Relaxed structures from a DFT study of a free-standing (001) film of 4 cation layers cut from tetragonal (P42/nmc) Hf0.5Zr0.5O2; indexed on a 3.6 × 3.6 × 5.2 Å cell, Hf and Zr in alternate planes, with 2 × (O replaced by 2 F) on each face per 26 Å² cell

They can include metastable forms, forms that only their symmetry keeps from distorting, and reference structures, such as a clean host or a free molecule. Many lattices were held, and may come from another functional. Learned potentials proposed many of the starting structures, and made any amorphous part.

A film (8 F, 4 Hf, 12 O and 4 Zr atoms), relaxed in r2SCAN+rVV10:
28
Lattice="5.0628 0 0 0 5.0632 0 0 0 23.8" pbc="T T F"
F 4.081 0.911 7.011
F 1.527 1.638 7.009
F 3.502 3.418 7.01
F 0.948 4.145 7.012
Hf 5.046 2.528 8.075
Zr 2.515 5.06 8.067
O 1.198 1.031 9.34
O 3.831 4.025 9.34
O 3.747 1.489 9.35
O 1.283 3.567 9.351
Zr 2.515 2.528 10.631
Hf 5.046 5.06 10.634
O 3.791 1.045 11.905
O 1.239 1.481 11.895
O 3.791 3.576 11.895
O 1.239 4.012 11.905
Hf 5.047 2.529 13.166
Zr 2.515 5.06 13.169
O 1.283 1.036 14.449
O 3.747 4.021 14.45
O 3.832 1.494 14.46
O 1.199 3.563 14.46
Zr 2.516 2.529 15.733
Hf 5.047 5.06 15.725
F 3.503 0.887 16.791
F 0.948 1.614 16.788
F 4.082 3.444 16.789
F 1.528 4.17 16.79
